Relaxed structures from a DFT study of these cases:
- Sn on Ga's site with added H near the interface of amorphous SiO2 on amorphous InGaZnO4 (model 2)
- Sn on Ga's site near the interface of amorphous SiO2 on amorphous InGaZnO4 (model 2)

They can include metastable forms and reference structures, such as a clean host or a free molecule. Learned potentials proposed many of the starting structures, and made any amorphous part.

A periodic cell (Ga19HIn20O150Si35SnZn20, charge +2), relaxed in r2SCAN:
246
Lattice="11 0 0 0 11 0 0 0 26.7144" pbc="T T T"
In 10.997 9.027 0.014
In 8.427 5.783 0.064
O 3.555 9.028 0.14
Zn 9.042 1.172 0.214
O 7.015 1.464 0.192
O 7.271 3.956 0.548
Zn 10.783 3.518 0.559
O 6.735 6.895 0.723
Zn 5.891 0.146 0.904
O 6.794 9.466 0.887
O 9.745 10.549 0.969
Ga 2.568 10.49 1.056
Zn 2.679 7.529 1.179
O 9.746 7.822 1.278
Zn 2.419 2.527 1.662
O 3.962 6.207 1.667
O 4.236 0.063 1.764
O 9.627 2.442 1.842
O 1.455 9.155 1.766
O 1.086 4.068 1.963
O 1.637 0.834 2.122
O 9.117 5.338 2.098
In 8.497 9.242 2.23
Zn 10.725 6.561 2.3
Zn 10.61 0.699 2.381
In 5.736 6.635 2.541
In 7.92 3.446 2.573
O 1.486 6.806 2.928
O 3.496 3.264 3.032
In 2.834 5.207 3.138
O 6.644 2.029 3.404
O 7.471 7.648 3.424
Ga 4.576 10.275 3.427
O 8.968 10.835 3.522
O 6.783 5.078 3.627
Ga 1.643 8.572 3.564
In 0.039 3.566 3.67
O 3.548 8.759 3.677
Ga 8.52 6.009 3.821
O 6.373 10.21 3.75
Zn 4.854 2.389 4.029
Zn 1.975 0.815 4.147
O 0.257 1.655 4.305
Ga 7.408 0.662 4.408
O 9.192 4.085 4.413
O 4.45 6.244 4.389
O 3.873 0.618 4.489
O 10.05 6.797 4.476
O 0.923 10.002 4.538
Zn 6.818 8.651 5.034
Zn 10.139 0.178 5.086
O 1.532 4.611 5.063
Ga 5.757 5.157 5.294
Ga 3.726 7.706 5.394
O 1.804 7.757 5.508
O 4.601 3.65 5.622
O 8.645 1.345 5.673
O 5.012 9.019 5.946
O 8.194 9.616 6.034
Ga 2.78 3.609 6.096
In 0.297 6.241 6.064
O 6.663 6.745 6.131
O 6.152 1.008 6.274
Ga 1.121 9.444 6.332
O 2.465 1.791 6.401
In 9.08 3.263 6.406
O 7.071 4.239 6.371
In 4.308 0.067 6.517
O 10.964 10.907 6.907
O 3.982 6.71 7.01
Zn 6.091 2.767 7.21
O 9.585 5.303 7.158
O 2.637 9.941 7.204
Zn 7.807 0.549 7.335
Ga 7.744 5.769 7.31
Ga 0.906 1.435 7.376
O 10.987 8.289 7.433
O 10.918 2.967 7.471
Zn 5.539 7.78 7.452
Sn 9.113 8.928 7.57
O 2.775 4.175 7.849
O 8.037 2.379 8.141
O 1.079 6.103 8.231
Ga 2.985 5.996 8.338
O 8.187 7.39 8.369
O 4.554 0.295 8.663
Zn 0.051 4.476 8.697
H 5.378 9.822 8.806
O 8.416 10.292 8.815
Zn 3.289 2.666 8.883
O 5.327 3.033 8.973
O 5.64 8.877 8.982
O 1.751 1.297 9.087
O 7.18 5.247 9.061
In 2.798 10.168 9.239
Ga 0.718 7.77 9.261
O 2.596 7.846 9.551
Ga 8.616 2.711 9.828
O 4.186 5.808 9.775
Ga 8.718 6.162 9.835
Ga 5.638 4.637 9.895
O 0.643 9.682 10.01
O 10.014 1.539 10.139
Zn 9.854 10.611 10.143
O 9.503 4.413 10.172
O 10.259 7.243 10.203
In 5.207 1.302 10.443
Ga 0.753 1.962 10.525
In 6.972 8.878 10.556
O 3.628 2.639 10.831
O 1.058 3.797 10.759
O 7.349 2.134 11.085
Ga 3.676 7.139 11.101
O 7.886 7.059 11.231
O 3.414 10.681 11.161
O 6.064 10.625 11.389
O 8.736 9.729 11.56
Ga 2.73 3.958 11.66
O 5.877 4.716 11.724
O 5.326 7.896 11.818
Zn 10.581 4.619 11.928
In 1.52 10.111 11.932
O 0.874 1.109 12.135
O 3.002 5.719 12.219
In 9.645 7.916 12.325
O 2.724 8.289 12.319
In 7.6 0.431 12.5
Zn 6.907 3.377 12.652
O 10.832 6.29 12.767
In 6.662 6.355 12.812
In 4.372 9.666 12.806
Zn 1.489 7.042 13.222
O 2.529 3.455 13.411
O 0.287 9.029 13.4
O 6.156 1.843 13.485
O 8.051 4.727 13.516
O 10.314 3.482 13.604
O 9.032 0.755 13.832
O 8.139 7.554 13.847
In 0.911 2.119 13.93
O 2.405 10.47 13.916
O 5.59 10.493 14.221
In 3.432 5.072 14.299
O 5.233 6.24 14.399
Si 9.144 4.111 14.583
Si 1.101 9.839 14.616
Si 5.575 1.019 14.776
O 0.136 0.07 15.071
O 2.141 6.507 15.104
Si 9.489 0.004 15.162
O 4.108 1.565 15.2
O 8.904 9.521 15.281
O 8.285 3.03 15.425
Si 8.135 8.118 15.372
O 3.988 8.24 15.624
O 1.616 2.522 15.748
O 9.814 5.059 15.728
Si 5.266 7.245 15.718
O 6.568 8.155 15.792
O 1.387 8.888 15.87
O 6.549 1.204 16.065
Si 2.502 7.749 16.116
Si 3.142 2.425 16.157
O 3.865 3.991 16.171
O 9.124 0.787 16.509
Si 7.948 1.887 16.518
O 8.866 7.28 16.517
O 5.079 6.219 16.949
Si 9.38 5.863 17.083
Si 4.633 4.752 17.456
O 3.158 1.927 17.671
O 2.58 7.473 17.681
O 5.9 3.899 17.884
O 8.2 5.101 17.879
O 7.97 2.459 18.017
O 10.55 6.165 18.151
O 0.741 0.762 18.407
Si 7.39 3.868 18.532
O 3.608 4.846 18.667
Si 2.007 1.752 18.795
O 1.387 3.173 19.249
Si 2.571 7.902 19.25
O 9.862 9.757 19.253
O 2.988 9.439 19.491
Si 10.846 0.035 19.568
Si 10.837 6.535 19.718
O 1.108 7.524 19.791
O 2.885 1.071 19.973
O 7.39 3.909 20.136
O 3.627 7.026 20.08
Si 3.773 5.431 20.184
O 9.913 1.12 20.352
O 9.659 7.406 20.428
O 0.104 5.129 20.495
Si 2.548 10.6 20.547
Si 9.271 8.973 20.596
O 0.95 10.501 20.641
Si 1.235 3.971 20.651
O 5.236 5.196 20.743
O 2.629 4.706 21.049
O 7.678 9.038 20.951
Si 6.498 4.45 21.381
Si 9.377 0.573 21.791
O 0.953 2.841 21.773
O 9.802 9.959 21.833
O 7.755 0.529 21.888
O 3.174 10.505 22.005
Si 7.221 10.003 22.204
O 5.923 3.224 22.259
O 7.322 5.499 22.258
O 5.63 9.868 22.299
O 10.024 1.488 22.954
Si 4.402 10.613 23.022
Si 0.444 2.244 23.172
O 4.9 1.095 23.412
O 9.608 4.973 23.389
O 8.838 7.399 23.363
Si 8.26 5.884 23.51
Si 5.345 2.622 23.618
O 7.815 9.717 23.7
O 1.386 1.208 24.017
O 3.992 3.371 24.18
O 0.46 3.459 24.229
O 0.944 5.992 24.251
Si 8.873 8.676 24.357
O 3.901 9.916 24.385
Si 10.777 4.885 24.47
O 6.488 2.814 24.771
O 3.219 7.34 24.792
O 10.306 9.206 24.809
O 7.56 5.638 24.92
Si 2.055 6.362 25.363
O 5.596 8.294 25.43
Si 4.017 8.643 25.352
Si 1.226 1.258 25.636
Si 3.488 3.527 25.701
O 8.186 8.186 25.782
O 2.754 4.951 25.903
O 10.249 4.914 26.034
O 10.814 1.821 26.214
O 2.412 2.348 26.242
O 1.547 10.794 26.241
Si 6.389 2.918 26.384
Si 6.755 8.238 26.519
O 1.297 7.135 26.571
O 4.779 3.191 26.682

A periodic cell (Ga19HIn20O150Si35SnZn20, charge +2), relaxed in r2SCAN:
246
Lattice="11 0 0 0 11 0 0 0 26.7144" pbc="T T T"
In 0.013 8.999 0.03
O 7.034 1.445 0.128
In 8.455 5.791 0.095
O 3.558 9.011 0.136
Zn 9.06 1.132 0.204
O 7.296 3.934 0.51
Zn 10.767 3.494 0.572
O 6.735 6.881 0.732
Zn 5.906 0.141 0.843
O 6.792 9.449 0.9
O 9.755 10.512 0.986
Ga 2.581 10.474 1.058
Zn 2.681 7.52 1.194
O 9.751 7.768 1.269
Zn 2.391 2.52 1.643
O 4.271 0.035 1.734
O 3.962 6.197 1.664
O 9.61 2.393 1.823
O 1.491 9.138 1.804
O 1.064 4.053 1.979
O 1.65 0.817 2.106
O 9.12 5.295 2.12
In 8.502 9.19 2.233
Zn 10.609 0.673 2.401
Zn 10.717 6.556 2.371
In 7.91 3.406 2.532
In 5.727 6.623 2.554
O 3.514 3.254 2.968
O 1.497 6.802 2.967
In 2.829 5.187 3.13
O 6.657 1.955 3.356
O 7.484 7.598 3.432
Ga 4.63 10.229 3.376
O 6.755 4.998 3.565
Ga 1.723 8.558 3.612
O 9.001 10.735 3.566
In 0.023 3.563 3.696
O 3.631 8.714 3.699
O 6.407 10.131 3.785
Zn 4.858 2.346 3.947
Ga 8.488 5.946 3.85
Zn 1.976 0.808 4.133
O 0.235 1.622 4.256
O 3.889 0.579 4.418
Ga 7.426 0.61 4.38
O 9.154 4.033 4.429
O 4.419 6.175 4.396
O 10.062 6.717 4.455
O 1.014 9.998 4.586
Zn 10.187 0.115 5.124
O 1.526 4.59 5.057
Zn 6.902 8.592 5.099
Ga 5.747 5.04 5.226
Ga 3.807 7.647 5.448
O 4.59 3.568 5.552
O 1.888 7.764 5.552
O 8.654 1.25 5.66
In 0.331 6.28 6.044
O 6.685 6.579 5.961
O 5.086 8.955 6.024
Ga 2.796 3.583 6.065
O 6.176 0.89 6.246
O 8.273 9.444 6.235
In 4.304 0.014 6.407
O 2.483 1.765 6.362
In 9.039 3.172 6.393
O 7.028 4.075 6.364
Ga 1.17 9.488 6.404
O 0.048 10.96 6.924
O 4.043 6.709 7.092
O 9.48 5.333 7.181
Zn 7.879 0.313 7.271
Zn 6.117 2.595 7.255
Ga 7.613 5.628 7.275
O 10.996 8.304 7.347
O 2.709 9.964 7.317
Ga 0.953 1.473 7.406
O 10.887 2.981 7.421
Zn 5.656 7.731 7.558
O 2.8 4.199 7.797
Sn 9.041 8.569 7.819
O 8.025 2.197 8.133
O 1.034 6.074 8.207
Ga 2.958 5.991 8.348
O 7.573 7.317 8.324
O 4.857 0.27 8.623
Zn 10.87 4.532 8.585
H 5.56 10.591 8.642
O 8.286 10.078 8.921
Zn 3.202 2.784 8.972
O 5.255 2.941 8.966
O 1.742 1.468 9.111
O 7.135 4.99 9.068
Ga 0.633 7.769 9.195
O 5.317 8.714 9.178
In 3.426 9.623 9.222
O 9.834 7.377 9.475
O 2.505 7.699 9.564
Ga 8.547 2.669 9.808
O 4.12 5.723 9.835
Ga 8.506 6.055 9.822
Ga 5.548 4.527 9.938
O 9.947 1.503 10.172
O 9.458 4.39 10.163
O 0.396 9.478 10.15
Zn 9.75 10.575 10.156
In 5.149 1.338 10.537
Ga 0.679 1.997 10.518
In 6.882 8.868 10.504
O 3.699 2.782 10.901
O 1.025 3.806 10.857
O 3.439 10.694 11.017
O 7.291 2.133 11.102
Ga 3.737 7.064 11.159
O 7.91 7.055 11.253
O 6.001 10.629 11.421
O 8.615 9.741 11.638
Ga 2.667 3.984 11.739
O 5.882 4.733 11.745
In 1.54 10.142 11.769
Zn 10.527 4.647 11.907
O 5.346 7.862 11.922
O 0.881 1.121 12.115
O 10.899 6.493 12.228
O 2.766 8.339 12.221
O 2.971 5.743 12.303
In 9.573 8.041 12.387
In 7.534 0.425 12.545
Zn 6.899 3.385 12.665
In 6.676 6.355 12.846
In 4.369 9.693 12.8
Zn 1.471 7.116 13.128
O 0.331 9.01 13.371
O 6.114 1.878 13.509
O 2.537 3.464 13.485
O 8.063 4.729 13.511
O 10.361 3.586 13.619
O 9.005 0.816 13.828
O 2.425 10.503 13.8
In 0.909 2.131 13.913
O 8.193 7.491 13.92
O 5.6 10.52 14.23
In 3.408 5.111 14.353
O 5.254 6.211 14.446
Si 1.136 9.88 14.534
Si 9.155 4.148 14.596
Si 5.569 1.04 14.806
O 0.141 0.095 14.98
O 2.085 6.588 15.041
Si 9.496 0.036 15.129
O 8.897 9.55 15.219
O 4.101 1.558 15.251
O 8.336 3.049 15.442
Si 8.153 8.139 15.413
O 4.003 8.234 15.614
O 9.79 5.15 15.714
Si 5.277 7.237 15.744
O 1.587 2.488 15.76
O 6.582 8.15 15.813
O 1.446 8.997 15.833
O 6.574 1.231 16.07
Si 2.493 7.799 16.081
Si 3.113 2.43 16.176
O 3.827 4.006 16.193
O 9.15 0.791 16.499
Si 7.979 1.901 16.524
O 8.902 7.366 16.593
O 5.062 6.229 16.986
Si 9.371 5.907 17.105
Si 4.624 4.75 17.473
O 2.537 7.488 17.643
O 3.141 1.952 17.696
O 5.899 3.886 17.859
O 8.167 5.134 17.851
O 7.999 2.486 18.018
O 10.543 6.141 18.181
O 0.73 0.784 18.425
Si 7.385 3.887 18.521
O 3.617 4.829 18.696
Si 1.996 1.769 18.822
Si 2.556 7.913 19.218
O 1.386 3.193 19.277
O 9.855 9.767 19.261
O 2.97 9.453 19.452
Si 10.84 0.044 19.582
Si 10.837 6.537 19.741
O 1.104 7.529 19.782
O 2.877 1.076 19.992
O 3.625 7.044 20.037
O 7.375 3.943 20.122
Si 3.776 5.455 20.198
O 9.909 1.127 20.369
O 9.66 7.414 20.439
O 0.108 5.142 20.533
Si 2.545 10.594 20.54
Si 9.272 8.981 20.607
O 0.948 10.497 20.643
Si 1.242 3.987 20.683
O 5.24 5.25 20.765
O 7.681 9.042 20.96
O 2.633 4.737 21.071
Si 6.491 4.463 21.384
Si 9.377 0.578 21.809
O 0.966 2.848 21.794
O 9.805 9.964 21.842
O 7.755 0.53 21.907
O 3.182 10.463 21.989
O 5.89 3.219 22.218
Si 7.227 10 22.222
O 7.33 5.475 22.285
O 5.638 9.854 22.313
O 10.028 1.493 22.967
Si 4.399 10.597 23.018
Si 0.453 2.24 23.188
O 4.883 1.09 23.385
O 9.621 4.963 23.404
O 8.84 7.391 23.373
Si 8.272 5.872 23.533
Si 5.331 2.617 23.588
O 7.829 9.713 23.712
O 1.393 1.191 24.016
O 0.474 3.45 24.248
O 3.983 3.364 24.161
O 0.954 5.982 24.258
Si 8.88 8.665 24.372
O 3.901 9.908 24.384
Si 10.789 4.875 24.489
O 6.492 2.815 24.721
O 3.232 7.325 24.786
O 10.315 9.188 24.825
O 7.581 5.637 24.947
Si 2.07 6.351 25.367
O 5.603 8.29 25.43
Si 4.022 8.631 25.35
Si 1.237 1.235 25.638
Si 3.497 3.513 25.691
O 8.188 8.183 25.795
O 2.766 4.937 25.905
O 10.264 4.903 26.05
O 10.825 1.797 26.212
O 2.423 2.331 26.233
O 1.556 10.77 26.241
Si 6.41 2.909 26.337
Si 6.754 8.221 26.527
O 4.801 3.172 26.648
O 1.314 7.13 26.573

A periodic cell (Ga19HIn20O150Si35SnZn20, charge +2), relaxed in r2SCAN:
246
Lattice="11 0 0 0 11 0 0 0 26.7144" pbc="T T T"
In 10.998 9.041 0.023
In 8.426 5.795 0.061
Zn 9.043 1.186 0.2
O 7.017 1.476 0.159
O 3.548 9.033 0.151
O 7.273 3.966 0.533
Zn 10.781 3.532 0.565
O 6.731 6.9 0.732
Zn 5.891 0.155 0.852
O 6.792 9.473 0.884
O 9.739 10.562 0.962
Ga 2.565 10.505 1.056
Zn 2.668 7.549 1.205
O 9.754 7.836 1.289
O 4.246 0.077 1.729
Zn 2.416 2.554 1.659
O 3.954 6.227 1.683
O 9.615 2.451 1.824
O 1.458 9.18 1.798
O 1.077 4.092 1.974
O 1.637 0.858 2.105
O 9.114 5.354 2.099
In 8.498 9.25 2.227
Zn 10.729 6.586 2.327
Zn 10.604 0.721 2.375
In 7.92 3.465 2.556
In 5.729 6.652 2.551
O 3.512 3.293 3.007
O 1.489 6.837 2.97
In 2.829 5.226 3.155
O 6.656 2.033 3.375
O 7.47 7.657 3.429
Ga 4.591 10.284 3.384
O 8.997 10.83 3.524
O 6.774 5.085 3.622
Ga 1.667 8.606 3.603
In 0.035 3.59 3.685
O 3.576 8.769 3.685
O 6.383 10.218 3.739
Ga 8.514 6.016 3.823
Zn 4.869 2.409 3.996
Zn 1.962 0.837 4.13
O 0.235 1.661 4.272
O 3.872 0.642 4.419
Ga 7.434 0.667 4.362
O 9.175 4.09 4.41
O 4.444 6.253 4.412
O 10.054 6.79 4.479
O 0.986 10.036 4.605
Zn 6.81 8.668 5.036
Zn 10.162 0.181 5.109
O 1.538 4.613 5.06
Ga 5.753 5.151 5.287
Ga 3.748 7.717 5.427
O 4.598 3.645 5.605
O 1.83 7.799 5.555
O 8.632 1.341 5.657
O 5.02 9.043 5.973
O 8.208 9.622 6.014
Ga 2.783 3.6 6.093
In 0.308 6.265 6.069
O 6.662 6.75 6.117
O 6.108 1.032 6.264
In 4.252 0.116 6.432
O 2.475 1.769 6.377
In 9.058 3.258 6.397
O 7.053 4.238 6.374
Ga 1.173 9.481 6.421
O 10.991 10.927 6.931
O 3.972 6.751 7.059
Zn 6.06 2.779 7.23
O 9.558 5.304 7.155
Zn 7.778 0.556 7.296
Ga 7.732 5.774 7.302
O 2.697 9.988 7.333
Ga 0.935 1.448 7.43
O 10.911 2.976 7.423
O 10.965 8.3 7.432
Zn 5.597 7.762 7.478
Sn 9.091 8.942 7.574
O 2.795 4.202 7.826
O 8.002 2.372 8.137
O 1.039 6.091 8.191
Ga 2.954 6.007 8.359
O 8.159 7.404 8.375
Zn 10.953 4.497 8.648
H 5.585 10.656 8.636
O 4.85 0.301 8.654
O 8.312 10.295 8.79
Zn 3.22 2.788 8.997
O 5.285 3.03 9.002
O 7.141 5.247 9.041
O 1.76 1.45 9.101
O 5.438 8.735 9.063
In 3.483 9.598 9.215
Ga 0.635 7.765 9.265
O 2.531 7.703 9.579
Ga 8.588 2.664 9.832
O 4.129 5.737 9.831
Ga 8.666 6.114 9.843
Ga 5.626 4.635 9.917
O 0.416 9.545 10.045
O 9.985 1.498 10.124
O 9.462 4.356 10.17
O 10.246 7.071 10.216
Zn 9.743 10.585 10.161
Ga 0.712 1.967 10.525
In 6.864 8.819 10.531
In 5.24 1.39 10.55
O 1.039 3.793 10.836
O 3.639 2.639 10.914
O 3.425 10.575 11.033
O 7.331 2.093 11.109
Ga 3.685 7.026 11.194
O 7.844 7.028 11.227
O 5.995 10.61 11.377
O 8.622 9.675 11.552
Ga 2.686 3.913 11.747
O 5.909 4.691 11.736
In 1.511 10.091 11.744
Zn 10.555 4.624 11.933
O 5.298 7.853 11.893
O 0.884 1.083 12.111
O 2.986 5.664 12.308
In 9.628 7.9 12.277
O 2.693 8.246 12.284
In 7.515 0.327 12.557
Zn 6.95 3.354 12.678
In 6.679 6.327 12.844
O 10.791 6.277 12.813
In 4.318 9.648 12.816
Zn 1.452 7.033 13.233
O 0.284 9.035 13.303
O 6.108 1.852 13.489
O 2.549 3.396 13.491
O 8.085 4.712 13.522
O 10.332 3.451 13.617
O 8.984 0.725 13.824
O 8.145 7.549 13.846
O 2.419 10.467 13.794
In 0.915 2.068 13.931
O 5.624 10.487 14.18
In 3.424 5.044 14.358
O 5.248 6.191 14.425
Si 1.112 9.836 14.495
Si 9.173 4.09 14.595
Si 5.578 1.001 14.786
O 0.144 0.059 14.984
O 2.136 6.501 15.114
Si 9.498 10.985 15.141
O 4.11 1.492 15.257
O 8.921 9.502 15.297
O 8.286 3.021 15.426
Si 8.149 8.098 15.373
O 4.006 8.227 15.594
O 9.844 5.028 15.748
Si 5.274 7.218 15.723
O 1.608 2.438 15.773
O 6.582 8.123 15.805
O 1.415 8.91 15.767
O 6.581 1.167 16.053
Si 2.507 7.769 16.085
Si 3.133 2.376 16.184
O 3.858 3.947 16.191
O 9.169 0.787 16.489
Si 7.973 1.867 16.511
O 8.882 7.254 16.511
O 5.048 6.204 16.959
Si 9.393 5.842 17.09
Si 4.628 4.727 17.465
O 3.16 1.918 17.712
O 2.559 7.536 17.658
O 5.904 3.882 17.881
O 8.206 5.079 17.876
O 7.975 2.436 18.013
O 10.548 6.158 18.169
O 0.735 0.771 18.433
Si 7.394 3.847 18.528
O 3.604 4.828 18.675
Si 2 1.761 18.827
Si 2.564 7.925 19.237
O 1.384 3.188 19.265
O 9.85 9.77 19.27
O 2.982 9.459 19.501
Si 10.838 0.043 19.589
Si 10.837 6.546 19.73
O 1.107 7.536 19.785
O 2.865 1.086 20.019
O 3.628 7.036 20.044
O 7.384 3.896 20.132
Si 3.775 5.445 20.179
O 9.908 1.13 20.373
O 9.661 7.418 20.441
O 0.109 5.147 20.518
Si 9.265 8.983 20.613
Si 2.536 10.605 20.57
Si 1.24 3.989 20.667
O 5.245 5.224 20.73
O 0.939 10.498 20.66
O 7.672 9.047 20.969
O 2.635 4.728 21.058
Si 6.494 4.455 21.37
Si 9.373 0.584 21.813
O 0.956 2.858 21.785
O 7.751 0.539 21.913
O 9.793 9.968 21.852
O 3.162 10.488 22.026
O 5.894 3.236 22.241
Si 7.217 10.012 22.223
O 7.329 5.491 22.252
O 5.626 9.88 22.317
O 10.024 1.502 22.97
Si 4.393 10.622 23.035
Si 0.446 2.259 23.182
O 4.879 1.113 23.409
O 9.612 4.979 23.393
O 8.83 7.403 23.363
Si 8.258 5.884 23.508
Si 5.327 2.639 23.607
O 7.809 9.719 23.719
O 1.389 1.219 24.02
O 3.978 3.392 24.174
O 0.468 3.475 24.238
O 0.94 6.011 24.263
Si 8.87 8.674 24.364
O 3.906 9.937 24.41
Si 10.778 4.898 24.477
O 6.479 2.836 24.749
O 3.211 7.356 24.798
O 10.304 9.201 24.816
O 7.556 5.64 24.917
Si 2.051 6.378 25.376
O 5.591 8.296 25.438
Si 4.013 8.653 25.364
Si 1.228 1.268 25.639
Si 3.484 3.543 25.699
O 8.185 8.176 25.79
O 2.75 4.966 25.912
O 10.248 4.926 26.039
O 10.817 1.834 26.213
O 2.413 2.36 26.242
O 1.542 10.8 26.24
Si 6.389 2.934 26.363
Si 6.751 8.238 26.523
O 1.296 7.151 26.588
O 4.781 3.206 26.67

A periodic cell (Ga19HIn20O150Si35SnZn20), relaxed in r2SCAN:
246
Lattice="11 0 0 0 11 0 0 0 26.7144" pbc="T T T"
In 0.034 8.99 0.008
O 6.998 1.441 0.104
In 8.44 5.807 0.083
O 3.533 9.017 0.144
Zn 9.034 1.121 0.182
O 7.255 3.96 0.49
Zn 10.748 3.483 0.607
O 6.724 6.922 0.707
O 6.794 9.495 0.885
O 9.772 10.49 0.902
Zn 5.897 0.202 0.977
Ga 2.549 10.494 1.097
Zn 2.682 7.526 1.235
O 9.764 7.722 1.22
O 9.521 2.378 1.731
O 3.969 6.184 1.668
O 4.231 0.026 1.782
Zn 2.403 2.523 1.781
O 1.435 9.155 1.796
O 1.021 4.031 2.044
O 1.608 0.834 2.132
O 9.074 5.288 2.077
In 8.531 9.17 2.166
Zn 10.742 6.489 2.325
Zn 10.569 0.723 2.37
In 7.878 3.438 2.518
In 5.726 6.664 2.546
O 1.522 6.81 2.917
O 3.556 3.281 3.056
O 6.55 1.993 3.221
In 2.857 5.207 3.197
O 7.491 7.638 3.388
O 8.922 10.845 3.358
Ga 4.537 10.264 3.47
O 6.741 5.084 3.626
Ga 1.626 8.57 3.617
O 3.525 8.745 3.679
In 0.029 3.578 3.818
Ga 8.483 5.969 3.798
O 6.337 10.193 3.813
Ga 7.411 0.679 4.181
Zn 1.843 0.809 4.247
O 0.077 1.585 4.249
Zn 4.846 2.35 4.197
O 9.082 3.969 4.374
O 4.435 6.302 4.383
O 10.123 6.579 4.355
O 3.757 0.594 4.467
O 0.89 9.982 4.612
O 1.5 4.619 5.091
Zn 6.947 8.698 5.09
Zn 9.993 10.956 5.082
Ga 5.712 5.229 5.308
Ga 3.718 7.729 5.444
O 1.79 7.763 5.529
O 8.467 1.212 5.619
O 4.503 3.769 5.641
O 8.816 9.179 5.615
O 4.99 9.05 5.959
O 5.827 1.363 6.094
In 0.247 6.308 6.11
O 6.651 6.822 6.095
Ga 2.698 3.601 6.157
O 2.277 1.779 6.297
In 8.922 3.18 6.369
O 7.014 4.309 6.385
Ga 1.101 9.44 6.444
In 4.215 0.12 6.508
O 10.862 10.873 6.946
O 3.976 6.682 7.03
O 9.541 5.282 7.071
Zn 7.372 0.615 7.216
Zn 5.867 2.953 7.22
H 7.014 10.069 7.161
Ga 7.755 5.863 7.275
O 2.644 9.923 7.294
Ga 0.787 1.42 7.418
O 10.775 2.948 7.385
Zn 5.549 7.815 7.488
O 10.957 8.295 7.501
Sn 9.067 9.124 7.531
O 2.793 4.082 7.919
O 7.937 2.28 8.107
O 1.057 6.046 8.174
O 8.258 7.444 8.297
Ga 2.961 5.934 8.355
O 4.417 0.621 8.606
Zn 10.905 4.489 8.587
Zn 3.278 2.461 8.894
O 5.371 3.119 9.046
O 7.162 5.335 9.023
O 1.597 1.4 9.078
O 5.39 8.673 9.13
O 8.438 10.088 9.114
In 3.547 9.708 9.187
Ga 0.664 7.786 9.274
O 2.557 7.744 9.555
Ga 8.566 2.652 9.787
O 4.145 5.762 9.817
Ga 8.702 6.185 9.798
Ga 5.664 4.708 9.916
O 9.452 4.357 10.106
O 9.944 1.513 10.204
O 0.453 9.517 10.152
O 10.333 7.002 10.255
Zn 9.838 10.583 10.337
In 5.292 1.367 10.423
In 7.003 8.94 10.398
Ga 0.681 1.988 10.54
O 3.631 2.57 10.862
O 1.043 3.79 10.874
O 7.331 2.13 11.104
Ga 3.711 7.084 11.139
O 3.486 10.574 11.073
O 7.894 7.112 11.193
O 6.067 10.638 11.344
Ga 2.751 3.902 11.671
O 5.922 4.756 11.743
O 8.686 9.715 11.751
In 1.589 10.095 11.78
Zn 10.576 4.683 11.874
O 5.329 7.869 11.898
O 0.891 1.075 12.117
O 3.005 5.673 12.245
In 9.67 7.916 12.294
O 2.739 8.252 12.305
In 7.555 0.38 12.561
Zn 6.955 3.396 12.64
In 6.705 6.404 12.798
In 4.412 9.656 12.776
O 10.799 6.279 12.864
Zn 1.477 7.046 13.191
O 2.63 3.402 13.447
O 0.342 9.023 13.352
O 6.172 1.901 13.527
O 8.094 4.731 13.522
O 10.361 3.485 13.614
O 2.468 10.481 13.829
O 8.996 0.79 13.88
In 0.956 2.116 13.888
O 8.188 7.527 13.879
O 5.672 10.52 14.177
In 3.478 5.08 14.27
O 5.294 6.216 14.429
Si 1.16 9.85 14.52
Si 9.194 4.116 14.576
Si 5.626 1.029 14.787
O 0.179 0.068 15.005
O 2.186 6.511 15.094
Si 9.536 0.007 15.151
O 4.155 1.515 15.262
O 8.951 9.522 15.307
Si 8.183 8.117 15.382
O 8.334 3.052 15.454
O 4.048 8.24 15.631
O 1.639 2.474 15.741
O 9.851 5.065 15.741
Si 5.316 7.234 15.725
O 6.615 8.151 15.821
O 1.464 8.932 15.807
O 6.615 1.185 16.074
Si 3.165 2.418 16.147
Si 2.542 7.768 16.073
O 3.891 3.985 16.162
O 9.205 0.792 16.518
Si 8.015 1.88 16.511
O 8.901 7.29 16.554
O 5.111 6.22 16.973
Si 9.406 5.86 17.086
Si 4.661 4.742 17.439
O 2.577 7.493 17.649
O 3.177 1.965 17.684
O 5.925 3.885 17.876
O 8.228 5.096 17.895
O 8.008 2.447 18.021
O 10.573 6.147 18.171
O 0.759 0.784 18.403
Si 7.414 3.853 18.522
O 3.638 4.836 18.659
Si 2.023 1.777 18.792
Si 2.583 7.915 19.211
O 9.874 9.774 19.244
O 1.398 3.19 19.262
O 3.002 9.454 19.457
Si 10.863 0.05 19.554
Si 10.863 6.544 19.723
O 1.128 7.541 19.781
O 2.894 1.084 19.974
O 3.642 7.04 20.043
O 7.391 3.889 20.131
Si 3.802 5.448 20.16
O 9.936 1.136 20.344
O 9.684 7.423 20.428
O 0.141 5.152 20.526
Si 2.565 10.604 20.525
Si 9.291 8.989 20.59
O 0.967 10.503 20.621
Si 1.267 3.987 20.667
O 5.271 5.245 20.723
O 7.698 9.057 20.947
O 2.669 4.721 21.043
Si 6.497 4.442 21.368
Si 9.399 0.59 21.783
O 0.992 2.852 21.785
O 9.825 9.977 21.821
O 7.775 0.546 21.873
O 3.2 10.479 21.975
O 5.855 3.227 22.216
Si 7.246 10.02 22.206
O 7.339 5.451 22.272
O 5.656 9.873 22.316
O 10.047 1.504 22.942
Si 4.405 10.603 23.02
Si 0.472 2.249 23.182
O 8.799 7.409 23.338
O 4.885 1.095 23.391
O 9.632 4.993 23.405
Si 8.269 5.88 23.519
Si 5.309 2.629 23.595
O 7.863 9.751 23.691
O 1.403 1.204 24.02
O 3.955 3.359 24.169
O 0.48 3.468 24.226
O 0.959 5.993 24.267
Si 8.884 8.671 24.353
O 3.879 9.908 24.37
Si 10.793 4.886 24.498
O 6.473 2.842 24.716
O 3.236 7.333 24.787
O 10.342 9.136 24.786
O 7.578 5.655 24.931
Si 2.078 6.357 25.377
O 5.593 8.332 25.419
Si 4.005 8.649 25.363
Si 1.235 1.249 25.649
Si 3.474 3.507 25.707
O 8.174 8.222 25.771
O 2.767 4.944 25.907
O 10.262 4.898 26.051
O 10.812 1.808 26.183
O 1.568 10.785 26.242
O 2.401 2.345 26.25
Si 6.388 2.91 26.338
Si 6.744 8.27 26.517
O 4.78 3.164 26.649
O 1.327 7.133 26.58
